Relaxed structures: Im-3m Li(111) on P6222 NbGe2(0001)

1 cell of Li(111) on 1 of NbGe2(0001), with [1-10] along [11-20]; the film is strained by +0.9% and +0.9% in the plane and −0.3% along its normal. The learned potential PET-MAD placed the film on the substrate, for up to three pairs of terminations. DFT then relaxed up to 6 Å on each side of the interface, with the rest of the substrate held and the rest of the film rigid, and the same atoms of each slab alone.

The interface (12 Ge, 12 Li and 6 Nb atoms), relaxed in r2SCAN+rVV10:
30
Lattice="4.9569 0 0 -2.4785 4.2928 0 0 0 38.4" pbc="T T F"
Ge 0.006 1.468 7.648
Ge 2.458 2.823 7.641
Nb 2.479 0 7.872
Ge 3.76 0.718 9.976
Nb 1.235 2.145 10.024
Ge -1.288 3.57 9.97
Ge 1.214 0.701 12.241
Nb -1.239 2.146 12.241
Ge 1.265 3.592 12.241
Ge -0.019 1.404 14.512
Ge 2.49 2.884 14.515
Nb -0.002 4.288 14.505
Nb 1.223 2.151 16.742
Ge 3.74 0.669 16.794
Ge -1.275 3.623 16.787
Nb -1.22 2.15 18.913
Ge 1.249 0.789 19.109
Ge 1.24 3.503 19.103
Li -0.195 0.346 21.071
Li -0.196 3.905 21.091
Li 1.734 2.158 21.278
Li -1.085 2.061 22.991
Li 1.384 0.578 23.853
Li 1.39 3.475 24.515
Li -1.076 2.049 25.92
Li 1.408 0.621 26.79
Li 1.409 3.487 27.916
Li -1.07 2.056 28.95
Li 1.411 0.632 29.601
Li 1.411 3.494 30.916

The slab of P6222 NbGe2(0001) alone (12 Ge and 6 Nb atoms), relaxed in r2SCAN+rVV10:
18
Lattice="4.9569 0 0 -2.4785 4.2928 0 0 0 25.6" pbc="T T F"
Ge 0.006 1.468 7.082
Ge 2.458 2.823 7.074
Nb 2.479 0 7.306
Ge 3.76 0.718 9.41
Ge -1.288 3.57 9.403
Nb 1.235 2.145 9.457
Ge 1.214 0.701 11.674
Nb -1.239 2.146 11.674
Ge 1.265 3.592 11.674
Ge -0.023 1.405 13.947
Ge 2.501 2.886 13.947
Nb -0.001 4.292 13.95
Nb 1.239 2.145 16.144
Ge 3.76 0.655 16.253
Ge -1.282 3.635 16.252
Nb -1.239 2.145 18.358
Ge 1.324 0.804 18.587
Ge 1.156 3.483 18.588

The strained slab of Im-3m Li(111) alone (12 Li atoms), relaxed in r2SCAN+rVV10:
12
Lattice="4.9569 0 0 -2.4785 4.2928 0 0 0 25.6" pbc="T T F"
Li -1.154 2.053 7.253
Li 1.329 0.622 8.464
Li 1.332 3.484 9.158
Li -1.142 2.055 10.265
Li 1.345 0.626 11.327
Li 1.352 3.492 12.239
Li -1.115 2.064 13.317
Li 1.369 0.636 14.186
Li 1.37 3.502 15.312
Li -1.109 2.07 16.346
Li 1.371 0.646 16.998
Li 1.372 3.509 18.312
